Relaxed structures from a DFT study of Si substituting for Ru at the coincidence interface of RuAl(110) with Ti-terminated TiN(111)

They can include metastable forms and reference structures, such as a clean host or a free molecule. Learned potentials proposed many of the starting structures, and made any amorphous part.

A periodic cell (Al78N63Ru77SiTi84), relaxed in r2SCAN with the first 68 atoms held:
303
Lattice="-2.9827 8.4365 0 -17.8964 -4.2182 0 0.049 0.2962 22.4024" pbc="T T T"
N -12.57 -0.913 18.349
N -15.535 -0.338 18.343
N -14.607 4.693 18.337
N -14.542 -3.151 18.364
N -17.485 -2.55 18.403
N -9.612 -1.518 18.416
N -18.515 0.248 18.357
N -7.617 0.705 18.439
N -10.617 1.309 18.4
N -13.598 1.882 18.378
N -16.556 2.457 18.387
N -19.497 3.048 18.406
N -8.658 3.514 18.415
N -11.647 4.104 18.364
N -3.623 5.074 18.389
N -6.622 5.694 18.447
N -4.571 7.875 18.431
N -4.587 0.071 18.464
N -2.596 2.283 18.455
N -5.631 2.909 18.454
N -9.627 6.313 18.472
Ti -12.896 -2.577 19.523
Ti -15.791 -1.997 19.533
Ti -11.995 2.434 19.497
Ti -0.883 2.808 19.515
Ti -14.958 3.036 19.514
Ti -12.997 5.222 19.54
Ti -4.922 6.165 19.546
Ti -7.98 -0.923 19.558
Ti -10.929 -0.317 19.562
Ti -13.887 0.222 19.587
Ti -2.849 0.608 19.623
Ti -16.855 0.752 19.596
Ti -5.904 1.201 19.615
Ti -8.972 1.828 19.593
Ti -3.946 3.429 19.582
Ti -17.883 3.623 19.553
Ti -7.011 4.033 19.61
Ti -10.038 4.619 19.611
Ti -1.94 5.539 19.564
Ti -7.95 6.827 19.589
Ti -2.895 8.449 19.572
Ru -15.34 4.634 21.64
Ru -18.453 4.808 21.649
Ru -12.335 0.42 21.672
Ru -9.36 0.365 21.673
Ru -15.378 0.53 21.69
Ru -18.414 0.641 21.697
Ru -0.652 0.641 21.748
Ru -12.19 4.625 21.726
Ru -3.452 4.836 21.716
Ru -6.486 0.363 21.788
Ru -9.165 4.659 21.817
Ru -6.302 4.822 21.774
Al -10.859 -1.746 21.929
Al -13.932 -1.593 21.899
Al -17.003 -1.483 21.92
Ru -3.638 0.549 21.852
Al -13.752 2.548 21.922
Al -10.732 2.527 21.921
Al -16.845 2.63 21.941
Al -7.798 2.546 21.99
Al -4.996 2.647 22.024
Al -2.088 2.718 21.974
Al -19.919 2.755 21.967
Al -10.791 6.669 22.092
Al -4.99 6.977 22.1
Al -7.888 6.814 22.215
Al -16.958 -3.938 1.531
Ru -15.448 -1.865 1.532
Ru -12.424 -1.92 1.525
Al -13.909 0.2 1.492
Al -10.908 0.17 1.511
Al -16.938 0.259 1.508
Ru -15.395 2.322 1.534
Al -16.918 4.448 1.485
Al -13.887 4.394 1.503
Al -2.036 4.497 1.548
Ru -9.43 -1.946 1.601
Ru -18.446 -1.825 1.585
Al -7.958 0.19 1.603
Al -2.051 0.283 1.624
Ru -12.384 2.286 1.555
Ru -9.416 2.294 1.601
Ru -6.465 2.329 1.647
Ru -18.427 2.375 1.554
Ru -3.514 2.372 1.632
Al -10.886 4.379 1.602
Al -4.97 4.468 1.627
Ru -3.512 6.615 1.631
Al -5.018 0.235 1.681
Al -7.904 4.42 1.67
Ru -9.445 6.51 1.732
Ru -6.465 6.583 1.736
Al -13.924 -1.877 3.642
Ru -18.424 0.248 3.647
Ru -15.422 0.232 3.604
Ru -12.421 0.223 3.616
Al -16.905 2.348 3.631
Ru -15.41 4.448 3.612
Ru -18.405 4.466 3.624
Al -16.925 -1.863 3.679
Al -10.936 -1.885 3.68
Ru -9.445 0.222 3.678
Ru -6.484 0.234 3.749
Ru -0.516 0.262 3.689
Al -13.918 2.334 3.654
Al -10.927 2.333 3.707
Al -19.903 2.364 3.704
Al -2.016 2.36 3.747
Ru -12.431 4.433 3.668
Ru -9.445 4.439 3.741
Ru -3.495 4.469 3.716
Ru -3.499 0.257 3.758
Al -7.955 2.342 3.768
Al -4.983 2.354 3.789
Ru -6.458 4.458 3.762
Al -10.958 6.552 3.78
Al -7.971 6.567 3.822
Al -4.971 6.581 3.792
Al -16.923 0.224 5.705
Al -13.934 0.248 5.678
Al -10.936 0.263 5.737
Ru -18.372 2.343 5.745
Ru -15.433 2.356 5.747
Al -16.899 4.47 5.719
Ru -18.401 -1.888 5.827
Ru -15.41 -1.875 5.753
Ru -12.424 -1.85 5.762
Ru -9.467 -1.844 5.839
Al -1.99 0.244 5.845
Al -7.971 0.265 5.838
Ru -12.448 2.374 5.778
Al -19.886 4.452 5.764
Al -13.936 4.473 5.752
Al -10.966 4.481 5.815
Al -2 4.457 5.802
Ru -3.482 6.565 5.844
Al -4.987 0.264 5.87
Ru -9.463 2.38 5.851
Ru -6.477 2.374 5.906
Ru -3.486 2.368 5.901
Al -7.973 4.477 5.87
Al -4.97 4.468 5.883
Ru -9.473 6.592 5.896
Ru -6.489 6.579 5.87
Al -13.885 -1.841 7.823
Ru -15.436 0.245 7.776
Ru -12.452 0.312 7.784
Al -19.786 2.343 7.794
Al -13.999 2.398 7.844
Al -16.866 -1.899 7.874
Al -10.957 -1.814 7.917
Ru -18.395 0.205 7.889
Ru -9.487 0.316 7.918
Al -16.938 2.346 7.865
Al -11.011 2.434 7.92
Ru -18.372 4.455 7.859
Ru -15.434 4.485 7.865
Ru -12.483 4.517 7.92
Al -5.026 6.57 7.9
Ru -3.47 0.238 7.989
Ru -0.46 0.156 7.984
Ru -6.481 0.293 7.992
Al -1.965 2.317 7.975
Al -8.006 2.411 8.012
Al -4.962 2.386 8.031
Ru -9.508 4.52 7.966
Ru -6.487 4.496 8.009
Al -10.983 6.638 8.001
Al -7.981 6.602 8.006
Ru -3.459 4.548 8.071
Al -13.966 0.326 9.7
Al -16.873 0.127 9.801
Al -11.062 0.436 9.836
Al -19.648 4.534 9.924
Al -16.854 4.483 9.885
Al -14.067 4.564 9.931
Al -4.913 0.247 10.027
Al -1.926 0.203 9.983
Al -8.01 0.381 9.984
Al -1.844 4.232 9.995
Al -5.025 4.405 10.036
Al -8.097 4.531 10.007
Al -11.11 4.564 9.998
Si -3.329 6.471 10.037
Ru -15.203 -1.831 10.052
Ru -12.385 -1.684 10.137
Ru -15.643 2.289 10.136
Ru -12.718 2.453 10.114
Ru -18.198 -2.005 10.161
Ru -9.497 -1.715 10.245
Ru -18.626 2.289 10.176
Ru -9.66 2.461 10.194
Ru -6.419 6.547 10.217
Ru -9.489 6.67 10.231
Ru -3.409 2.314 10.262
Ru -6.527 2.419 10.278
Ti -12.94 -2.595 12.297
Ti -15.994 -1.996 12.295
Ti -7.926 -1.071 12.346
Ti -13.879 0.216 12.326
Ti -11.803 2.432 12.304
Ti -14.833 3.012 12.301
Ti -17.888 3.614 12.33
Ti -12.863 5.215 12.323
Ti -4.964 6.276 12.325
Ti -7.944 6.822 12.315
Ti -10.871 -0.469 12.353
Ti -3.043 0.596 12.398
Ti -16.926 0.871 12.36
Ti -5.959 1.181 12.396
Ti -8.842 1.827 12.376
Ti -1.049 2.811 12.36
Ti -3.962 3.408 12.407
Ti -6.874 4.009 12.397
Ti -9.839 4.614 12.423
Ti -2.005 5.675 12.393
Ti -3.028 8.429 12.353
N -12.208 0.735 13.44
N -11.234 -2.094 13.476
N -14.261 -1.462 13.45
N -17.26 -0.839 13.483
N -9.24 0.13 13.499
N -1.348 1.144 13.503
N -15.218 1.347 13.459
N -18.223 1.961 13.514
N -13.182 3.535 13.5
N -2.337 3.978 13.542
N -16.206 4.135 13.462
N -5.285 4.586 13.547
N -19.232 4.756 13.453
N -8.234 5.167 13.538
N -11.219 5.741 13.512
N -3.31 6.781 13.537
N -6.279 -0.479 13.565
N -4.313 1.748 13.563
N -7.232 2.355 13.579
N -10.19 2.946 13.551
N -6.288 7.374 13.561
Ti -14.579 -3.141 14.647
Ti -17.556 -2.54 14.684
Ti -9.57 -1.552 14.699
Ti -12.571 -0.937 14.672
Ti -15.568 -0.331 14.668
Ti -18.559 0.281 14.711
Ti -7.615 0.668 14.744
Ti -10.57 1.269 14.691
Ti -13.54 1.857 14.657
Ti -2.636 2.278 14.731
Ti -16.538 2.476 14.673
Ti -19.525 3.098 14.699
Ti -11.564 4.089 14.726
Ti -14.567 4.691 14.677
Ti -3.642 5.119 14.733
Ti -6.613 5.702 14.724
Ti -9.577 6.291 14.731
Ti -4.611 7.91 14.731
Ti -4.636 0.071 14.777
Ti -5.609 2.879 14.764
Ti -8.573 3.492 14.768
N -12.906 -2.612 15.906
N -15.882 -2.012 15.919
N -10.92 -0.395 15.934
N -13.901 0.202 15.908
N -16.878 0.799 15.927
N -11.913 2.41 15.933
N -14.896 3.007 15.912
N -17.873 3.617 15.928
N -12.909 5.23 15.936
N -7.932 -0.995 15.98
N -2.964 0.608 15.992
N -5.947 1.217 16.008
N -8.927 1.816 15.978
N -0.97 2.809 15.956
N -3.96 3.42 15.988
N -6.942 4.036 16.001
N -9.925 4.638 15.98
N -1.968 5.629 15.96
N -4.954 6.242 15.989
N -7.933 6.841 16.006
N -2.959 8.439 15.955
Ti -14.212 -1.469 17.143
Ti -13.265 3.555 17.149
Ti -11.241 -2.059 17.17
Ti -17.202 -0.881 17.169
Ti -6.279 -0.453 17.238
Ti -9.281 0.162 17.213
Ti -12.261 0.757 17.183
Ti -1.289 1.133 17.227
Ti -15.222 1.343 17.188
Ti -18.196 1.919 17.199
Ti -7.272 2.353 17.244
Ti -10.273 2.96 17.189
Ti -2.311 3.937 17.212
Ti -16.23 4.158 17.157
Ti -5.305 4.561 17.24
Ti -19.192 4.754 17.192
Ti -11.268 5.779 17.223
Ti -3.268 6.752 17.216
Ti -6.262 7.374 17.247
Ti -4.268 1.752 17.275
Ti -8.296 5.192 17.259

A periodic cell (Al78N63Ru77SiTi84), relaxed in r2SCAN with the first 68 atoms held:
303
Lattice="-2.9827 8.4365 0 -17.8964 -4.2182 0 0.049 0.2962 22.4024" pbc="T T T"
N -12.57 -0.913 18.349
N -15.535 -0.338 18.343
N -14.607 4.693 18.337
N -14.542 -3.151 18.364
N -17.485 -2.55 18.403
N -9.612 -1.518 18.416
N -18.515 0.248 18.357
N -7.617 0.705 18.439
N -10.617 1.309 18.4
N -13.598 1.882 18.378
N -16.556 2.457 18.387
N -19.497 3.048 18.406
N -8.658 3.514 18.415
N -11.647 4.104 18.364
N -3.623 5.074 18.389
N -6.622 5.694 18.447
N -4.571 7.875 18.431
N -4.587 0.071 18.464
N -2.596 2.283 18.455
N -5.631 2.909 18.454
N -9.627 6.313 18.472
Ti -12.896 -2.577 19.523
Ti -15.791 -1.997 19.533
Ti -11.995 2.434 19.497
Ti -0.883 2.808 19.515
Ti -14.958 3.036 19.514
Ti -12.997 5.222 19.54
Ti -4.922 6.165 19.546
Ti -7.98 -0.923 19.558
Ti -10.929 -0.317 19.562
Ti -13.887 0.222 19.587
Ti -2.849 0.608 19.623
Ti -16.855 0.752 19.596
Ti -5.904 1.201 19.615
Ti -8.972 1.828 19.593
Ti -3.946 3.429 19.582
Ti -17.883 3.623 19.553
Ti -7.011 4.033 19.61
Ti -10.038 4.619 19.611
Ti -1.94 5.539 19.564
Ti -7.95 6.827 19.589
Ti -2.895 8.449 19.572
Ru -15.34 4.634 21.64
Ru -18.453 4.808 21.649
Ru -12.335 0.42 21.672
Ru -9.36 0.365 21.673
Ru -15.378 0.53 21.69
Ru -18.414 0.641 21.697
Ru -0.652 0.641 21.748
Ru -12.19 4.625 21.726
Ru -3.452 4.836 21.716
Ru -6.486 0.363 21.788
Ru -9.165 4.659 21.817
Ru -6.302 4.822 21.774
Al -10.859 -1.746 21.929
Al -13.932 -1.593 21.899
Al -17.003 -1.483 21.92
Ru -3.638 0.549 21.852
Al -13.752 2.548 21.922
Al -10.732 2.527 21.921
Al -16.845 2.63 21.941
Al -7.798 2.546 21.99
Al -4.996 2.647 22.024
Al -2.088 2.718 21.974
Al -19.919 2.755 21.967
Al -10.791 6.669 22.092
Al -4.99 6.977 22.1
Al -7.888 6.814 22.215
Al -16.946 -3.953 1.535
Ru -15.44 -1.88 1.53
Ru -12.415 -1.934 1.521
Al -16.925 0.245 1.508
Al -13.899 0.186 1.494
Al -10.896 0.156 1.51
Ru -15.389 2.306 1.529
Ru -12.372 2.27 1.543
Al -16.911 4.435 1.486
Al -13.878 4.38 1.498
Al -2.02 4.484 1.547
Ru -9.417 -1.961 1.599
Ru -18.434 -1.841 1.589
Al -7.942 0.173 1.603
Al -2.033 0.269 1.628
Ru -9.396 2.277 1.59
Ru -6.45 2.31 1.646
Ru -18.419 2.361 1.552
Ru -3.499 2.355 1.636
Al -10.867 4.365 1.591
Al -4.956 4.452 1.624
Ru -3.504 6.599 1.633
Al -5.002 0.219 1.682
Al -7.884 4.406 1.661
Ru -9.428 6.494 1.734
Ru -6.449 6.568 1.741
Al -13.908 -1.903 3.644
Ru -15.404 0.205 3.606
Ru -12.398 0.192 3.613
Al -16.899 2.325 3.632
Al -13.894 2.306 3.624
Ru -18.389 4.44 3.63
Ru -15.394 4.426 3.604
Ru -12.4 4.409 3.648
Al -16.9 -1.89 3.685
Al -10.913 -1.913 3.678
Ru -18.397 0.221 3.651
Ru -9.415 0.191 3.674
Ru -0.491 0.234 3.7
Al -19.891 2.337 3.695
Al -10.881 2.302 3.667
Al -1.988 2.332 3.748
Ru -9.411 4.417 3.727
Ru -3.469 4.443 3.715
Ru -6.453 0.206 3.752
Ru -3.47 0.224 3.762
Al -7.927 2.314 3.76
Al -4.959 2.326 3.784
Ru -6.431 4.434 3.759
Al -10.927 6.526 3.777
Al -7.931 6.541 3.838
Al -4.941 6.552 3.814
Al -16.879 0.198 5.718
Al -13.905 0.21 5.685
Al -10.896 0.212 5.734
Ru -18.404 2.3 5.746
Ru -15.397 2.323 5.706
Ru -12.373 2.332 5.705
Al -16.885 4.424 5.721
Al -13.897 4.435 5.72
Ru -18.361 -1.92 5.831
Ru -15.378 -1.899 5.772
Ru -12.398 -1.902 5.759
Ru -9.423 -1.886 5.83
Al -7.935 0.226 5.837
Al -1.947 0.202 5.85
Ru -9.424 2.34 5.836
Al -19.842 4.428 5.786
Al -10.916 4.45 5.793
Al -1.969 4.401 5.8
Al -4.948 0.217 5.878
Ru -6.441 2.333 5.899
Ru -3.453 2.307 5.888
Al -7.938 4.442 5.861
Al -4.932 4.427 5.87
Ru -6.43 6.541 5.913
Ru -3.429 6.526 5.872
Ru -9.43 6.557 5.897
Al -16.934 2.3 7.701
Al -13.847 2.34 7.657
Al -13.847 -1.917 7.83
Ru -12.411 0.247 7.78
Al -16.809 -1.965 7.893
Al -10.91 -1.86 7.886
Ru -18.326 0.146 7.887
Ru -15.384 0.268 7.862
Ru -9.438 0.279 7.92
Al -10.979 2.372 7.887
Ru -18.307 4.391 7.91
Ru -15.371 4.375 7.874
Ru -12.431 4.46 7.891
Ru -0.403 0.136 7.952
Ru -3.415 0.187 7.993
Ru -6.438 0.257 7.996
Al -19.774 2.262 7.974
Al -4.926 2.323 8.032
Al -1.911 2.256 7.987
Al -7.972 2.373 8.008
Ru -6.45 4.444 7.983
Ru -3.398 4.397 7.979
Ru -9.475 4.47 7.959
Al -4.9 6.498 8.008
Al -10.936 6.599 7.995
Al -7.944 6.56 8.023
Al -13.829 0.085 9.718
Si -15.413 2.183 9.748
Al -11.032 0.363 9.819
Al -16.841 -0.069 9.851
Al -16.776 4.477 9.914
Al -13.929 4.585 9.888
Al -1.822 0.063 10.012
Al -4.878 0.21 10.028
Al -7.952 0.376 9.99
Al -19.67 4.272 9.979
Al -1.802 4.311 9.974
Al -4.934 4.423 9.975
Al -11.096 4.516 9.987
Al -8.075 4.493 9.992
Ru -15.2 -1.938 10.083
Ru -12.297 -1.812 10.124
Ru -12.889 2.349 10.101
Ru -18.195 -2.1 10.19
Ru -9.435 -1.733 10.233
Ru -17.933 2.208 10.19
Ru -9.694 2.411 10.183
Ru -3.288 6.393 10.235
Ru -6.407 6.504 10.228
Ru -9.462 6.632 10.239
Ru -3.344 2.257 10.274
Ru -6.477 2.433 10.277
Ti -12.977 -2.584 12.323
Ti -16.035 -1.985 12.31
Ti -11.828 2.434 12.282
Ti -14.868 3.032 12.289
Ti -12.885 5.232 12.32
Ti -4.979 6.304 12.332
Ti -7.952 6.829 12.327
Ti -7.929 -1.064 12.351
Ti -10.869 -0.461 12.36
Ti -13.888 0.202 12.354
Ti -3.063 0.611 12.385
Ti -16.977 0.874 12.384
Ti -5.964 1.191 12.389
Ti -8.85 1.834 12.372
Ti -1.064 2.818 12.359
Ti -3.955 3.423 12.37
Ti -17.946 3.67 12.364
Ti -6.881 4.017 12.402
Ti -9.857 4.621 12.414
Ti -2.023 5.735 12.388
Ti -3.068 8.48 12.416
N -12.218 0.744 13.433
N -15.242 1.363 13.413
N -16.288 -3.649 13.501
N -11.252 -2.087 13.478
N -14.283 -1.448 13.468
N -17.286 -0.819 13.507
N -9.247 0.137 13.497
N -1.383 1.17 13.533
N -18.239 1.989 13.536
N -10.209 2.949 13.537
N -13.222 3.539 13.463
N -2.355 4.01 13.525
N -16.241 4.147 13.457
N -5.29 4.596 13.533
N -8.247 5.17 13.535
N -11.232 5.743 13.51
N -6.287 -0.474 13.565
N -4.32 1.764 13.553
N -7.239 2.359 13.573
N -3.332 6.806 13.575
N -6.306 7.388 13.575
Ti -13.57 1.869 14.639
Ti -14.594 -3.125 14.658
Ti -17.575 -2.518 14.701
Ti -9.581 -1.547 14.701
Ti -12.578 -0.929 14.683
Ti -15.578 -0.299 14.669
Ti -18.587 0.298 14.72
Ti -7.622 0.675 14.742
Ti -10.582 1.275 14.685
Ti -2.657 2.296 14.732
Ti -16.553 2.49 14.669
Ti -19.547 3.119 14.729
Ti -11.59 4.086 14.711
Ti -14.585 4.692 14.657
Ti -3.657 5.127 14.732
Ti -6.627 5.705 14.728
Ti -9.585 6.291 14.73
Ti -4.649 0.081 14.771
Ti -5.619 2.889 14.759
Ti -8.586 3.496 14.761
Ti -4.643 7.929 14.76
N -12.912 -2.605 15.913
N -15.891 -1.997 15.93
N -10.924 -0.39 15.933
N -13.909 0.211 15.911
N -16.887 0.811 15.932
N -11.925 2.413 15.925
N -14.904 3.012 15.907
N -17.881 3.626 15.937
N -12.919 5.232 15.931
N -7.94 -0.992 15.978
N -2.98 0.622 15.998
N -5.955 1.222 16.007
N -8.935 1.82 15.975
N -0.987 2.824 15.966
N -3.973 3.429 15.989
N -6.952 4.04 15.999
N -9.939 4.637 15.975
N -1.98 5.638 15.967
N -4.966 6.247 15.993
N -7.942 6.846 16.005
N -2.973 8.453 15.972
Ti -13.268 3.557 17.147
Ti -11.246 -2.059 17.167
Ti -14.217 -1.462 17.151
Ti -17.207 -0.872 17.172
Ti -6.287 -0.451 17.239
Ti -9.286 0.164 17.212
Ti -12.267 0.762 17.178
Ti -1.294 1.141 17.231
Ti -15.224 1.347 17.189
Ti -18.197 1.923 17.202
Ti -7.275 2.355 17.24
Ti -10.275 2.963 17.189
Ti -2.317 3.941 17.215
Ti -16.233 4.163 17.155
Ti -5.308 4.563 17.24
Ti -19.196 4.758 17.201
Ti -11.27 5.779 17.223
Ti -3.273 6.755 17.22
Ti -6.27 7.376 17.249
Ti -4.272 1.753 17.273
Ti -8.299 5.192 17.258

A periodic cell (Al78N63Ru77SiTi84), relaxed in r2SCAN with the first 68 atoms held:
303
Lattice="-2.9827 8.4365 0 -17.8964 -4.2182 0 0.049 0.2962 22.4024" pbc="T T T"
N -12.57 -0.913 18.349
N -15.535 -0.338 18.343
N -14.607 4.693 18.337
N -14.542 -3.151 18.364
N -17.485 -2.55 18.403
N -9.612 -1.518 18.416
N -18.515 0.248 18.357
N -7.617 0.705 18.439
N -10.617 1.309 18.4
N -13.598 1.882 18.378
N -16.556 2.457 18.387
N -19.497 3.048 18.406
N -8.658 3.514 18.415
N -11.647 4.104 18.364
N -3.623 5.074 18.389
N -6.622 5.694 18.447
N -4.571 7.875 18.431
N -4.587 0.071 18.464
N -2.596 2.283 18.455
N -5.631 2.909 18.454
N -9.627 6.313 18.472
Ti -12.896 -2.577 19.523
Ti -15.791 -1.997 19.533
Ti -11.995 2.434 19.497
Ti -0.883 2.808 19.515
Ti -14.958 3.036 19.514
Ti -12.997 5.222 19.54
Ti -4.922 6.165 19.546
Ti -7.98 -0.923 19.558
Ti -10.929 -0.317 19.562
Ti -13.887 0.222 19.587
Ti -2.849 0.608 19.623
Ti -16.855 0.752 19.596
Ti -5.904 1.201 19.615
Ti -8.972 1.828 19.593
Ti -3.946 3.429 19.582
Ti -17.883 3.623 19.553
Ti -7.011 4.033 19.61
Ti -10.038 4.619 19.611
Ti -1.94 5.539 19.564
Ti -7.95 6.827 19.589
Ti -2.895 8.449 19.572
Ru -15.34 4.634 21.64
Ru -18.453 4.808 21.649
Ru -12.335 0.42 21.672
Ru -9.36 0.365 21.673
Ru -15.378 0.53 21.69
Ru -18.414 0.641 21.697
Ru -0.652 0.641 21.748
Ru -12.19 4.625 21.726
Ru -3.452 4.836 21.716
Ru -6.486 0.363 21.788
Ru -9.165 4.659 21.817
Ru -6.302 4.822 21.774
Al -10.859 -1.746 21.929
Al -13.932 -1.593 21.899
Al -17.003 -1.483 21.92
Ru -3.638 0.549 21.852
Al -13.752 2.548 21.922
Al -10.732 2.527 21.921
Al -16.845 2.63 21.941
Al -7.798 2.546 21.99
Al -4.996 2.647 22.024
Al -2.088 2.718 21.974
Al -19.919 2.755 21.967
Al -10.791 6.669 22.092
Al -4.99 6.977 22.1
Al -7.888 6.814 22.215
Al -16.953 -3.965 1.537
Ru -15.447 -1.894 1.533
Ru -12.427 -1.95 1.52
Al -10.904 0.143 1.51
Al -16.934 0.233 1.509
Al -13.909 0.175 1.491
Ru -15.397 2.294 1.54
Al -16.919 4.421 1.486
Al -13.887 4.368 1.501
Al -2.029 4.47 1.545
Ru -9.427 -1.976 1.596
Ru -18.442 -1.856 1.589
Al -7.951 0.162 1.606
Al -2.043 0.254 1.63
Ru -18.424 2.347 1.56
Ru -12.382 2.257 1.553
Ru -9.411 2.263 1.597
Ru -6.459 2.296 1.645
Ru -3.507 2.339 1.636
Al -10.88 4.352 1.596
Al -4.965 4.437 1.627
Ru -3.504 6.584 1.636
Al -5.012 0.204 1.682
Al -7.897 4.391 1.665
Ru -9.437 6.478 1.727
Ru -6.456 6.55 1.736
Al -13.922 -1.931 3.642
Ru -15.419 0.18 3.608
Ru -12.419 0.171 3.611
Ru -18.4 4.411 3.636
Ru -15.415 4.388 3.613
Al -16.915 -1.918 3.681
Al -10.948 -1.94 3.655
Ru -18.416 0.196 3.65
Ru -9.437 0.172 3.676
Ru -0.503 0.206 3.7
Al -19.888 2.308 3.723
Al -16.915 2.292 3.659
Al -13.915 2.279 3.655
Al -10.919 2.28 3.705
Al -2.005 2.302 3.748
Ru -12.426 4.378 3.657
Ru -9.434 4.384 3.73
Ru -3.478 4.416 3.714
Ru -6.467 0.181 3.751
Ru -3.487 0.198 3.763
Al -7.946 2.286 3.769
Al -4.975 2.297 3.789
Ru -6.449 4.4 3.758
Al -10.945 6.498 3.762
Al -7.948 6.509 3.82
Al -4.949 6.522 3.794
Al -16.913 0.155 5.71
Al -13.92 0.171 5.679
Al -10.93 0.196 5.729
Al -16.899 4.379 5.734
Al -13.935 4.386 5.736
Ru -18.383 -1.96 5.825
Ru -15.402 -1.955 5.761
Ru -12.422 -1.936 5.754
Ru -9.484 -1.923 5.779
Al -7.955 0.184 5.835
Ru -18.39 2.26 5.806
Ru -15.428 2.269 5.758
Ru -12.441 2.297 5.773
Al -19.868 4.375 5.781
Al -10.947 4.408 5.803
Al -1.984 4.369 5.804
Al -4.976 0.173 5.895
Al -1.975 0.164 5.85
Ru -9.449 2.314 5.854
Ru -6.465 2.275 5.915
Ru -3.475 2.264 5.893
Al -7.963 4.4 5.867
Al -4.96 4.378 5.857
Ru -9.45 6.513 5.874
Ru -6.434 6.5 5.871
Ru -3.457 6.483 5.867
Al -13.866 -1.967 7.835
Ru -15.413 0.117 7.783
Ru -12.431 0.188 7.782
Al -13.979 2.272 7.84
Al -11.041 6.522 7.827
Al -16.843 -2.015 7.901
Al -10.92 -1.917 7.885
Ru -18.358 0.099 7.887
Ru -0.448 0.103 7.938
Ru -9.458 0.222 7.911
Al -16.902 2.239 7.896
Al -10.991 2.328 7.896
Ru -18.36 4.338 7.886
Ru -15.408 4.383 7.863
Ru -12.467 4.41 7.893
Al -7.902 6.5 7.915
Ru -3.453 0.134 8.015
Al -19.846 2.211 7.971
Al -4.973 2.241 8.031
Al -1.936 2.217 7.986
Al -7.984 2.319 7.996
Ru -3.458 4.337 7.961
Ru -6.476 4.395 7.985
Ru -9.498 4.483 8.029
Al -4.945 6.458 7.995
Ru -6.479 0.096 8.096
Al -13.924 0.121 9.702
Al -16.819 -0.008 9.841
Al -11.001 0.303 9.802
Al -16.805 4.319 9.894
Al -1.901 4.259 9.948
Al -14.01 4.404 9.909
Al -1.839 0.055 10.011
Al -8.079 0.416 10.012
Al -19.734 4.264 9.951
Al -11.212 4.322 9.987
Al -8.009 4.381 9.994
Al -5.005 4.367 9.987
Ru -15.16 -2.026 10.084
Ru -12.252 -1.834 10.125
Al -4.879 0.22 10.073
Ru -12.677 2.261 10.085
Si -9.594 6.582 10.089
Ru -18.185 -2.086 10.179
Ru -9.25 -1.842 10.197
Ru -18.37 2.148 10.196
Ru -15.513 2.146 10.155
Ru -9.663 2.4 10.182
Ru -3.434 6.355 10.211
Ru -6.506 6.482 10.223
Ru -3.356 2.232 10.271
Ru -6.479 2.321 10.262
Ti -12.963 -2.572 12.303
Ti -16.005 -1.982 12.295
Ti -13.906 0.247 12.326
Ti -11.808 2.446 12.304
Ti -1.035 2.834 12.344
Ti -14.836 3.031 12.306
Ti -17.905 3.642 12.336
Ti -12.889 5.247 12.329
Ti -2 5.744 12.342
Ti -4.984 6.305 12.309
Ti -7.943 6.842 12.342
Ti -7.92 -1.019 12.391
Ti -10.887 -0.43 12.359
Ti -3.056 0.628 12.38
Ti -16.919 0.905 12.37
Ti -5.943 1.24 12.427
Ti -8.843 1.856 12.385
Ti -3.944 3.45 12.369
Ti -6.884 4.053 12.42
Ti -9.884 4.657 12.379
Ti -3.064 8.475 12.402
N -12.214 0.755 13.442
N -16.265 -3.652 13.464
N -11.246 -2.069 13.476
N -14.274 -1.437 13.456
N -17.267 -0.807 13.489
N -9.235 0.151 13.492
N -1.37 1.178 13.514
N -15.219 1.373 13.475
N -18.218 1.991 13.528
N -10.193 2.978 13.544
N -13.183 3.556 13.491
N -2.333 4.018 13.51
N -16.214 4.16 13.455
N -5.28 4.611 13.532
N -8.258 5.186 13.529
N -11.227 5.768 13.515
N -6.283 -0.455 13.559
N -4.3 1.785 13.561
N -7.236 2.385 13.582
N -3.328 6.814 13.556
N -6.312 7.403 13.564
Ti -14.592 -3.126 14.645
Ti -17.565 -2.512 14.688
Ti -9.579 -1.529 14.701
Ti -12.572 -0.922 14.671
Ti -15.576 -0.312 14.671
Ti -18.57 0.312 14.704
Ti -10.565 1.281 14.688
Ti -13.544 1.876 14.658
Ti -2.644 2.304 14.726
Ti -16.535 2.504 14.678
Ti -19.528 3.123 14.708
Ti -11.566 4.11 14.712
Ti -14.569 4.712 14.669
Ti -3.641 5.142 14.717
Ti -6.619 5.723 14.724
Ti -9.576 6.306 14.737
Ti -4.637 7.938 14.747
Ti -4.649 0.093 14.77
Ti -7.61 0.696 14.752
Ti -5.609 2.912 14.77
Ti -8.576 3.516 14.756
N -12.908 -2.599 15.909
N -15.885 -1.998 15.925
N -10.922 -0.381 15.933
N -13.903 0.214 15.909
N -16.882 0.814 15.929
N -11.911 2.423 15.929
N -14.895 3.02 15.915
N -17.877 3.631 15.932
N -12.912 5.242 15.934
N -7.934 -0.983 15.98
N -2.972 0.628 15.994
N -5.948 1.233 16.011
N -8.932 1.833 15.977
N -0.976 2.828 15.957
N -3.963 3.438 15.986
N -6.948 4.05 16.001
N -9.93 4.652 15.976
N -1.972 5.643 15.958
N -4.961 6.254 15.987
N -7.939 6.854 16.004
N -2.968 8.456 15.96
Ti -14.214 -1.462 17.145
Ti -11.242 -2.053 17.172
Ti -17.206 -0.873 17.169
Ti -6.283 -0.447 17.244
Ti -9.282 0.167 17.214
Ti -12.261 0.763 17.182
Ti -1.29 1.143 17.23
Ti -15.222 1.349 17.19
Ti -18.198 1.924 17.198
Ti -7.272 2.357 17.244
Ti -10.274 2.965 17.188
Ti -13.269 3.561 17.152
Ti -2.313 3.944 17.209
Ti -16.231 4.164 17.154
Ti -5.303 4.568 17.24
Ti -19.194 4.761 17.194
Ti -11.27 5.783 17.225
Ti -3.271 6.757 17.213
Ti -6.266 7.381 17.246
Ti -4.268 1.756 17.271
Ti -8.296 5.196 17.259
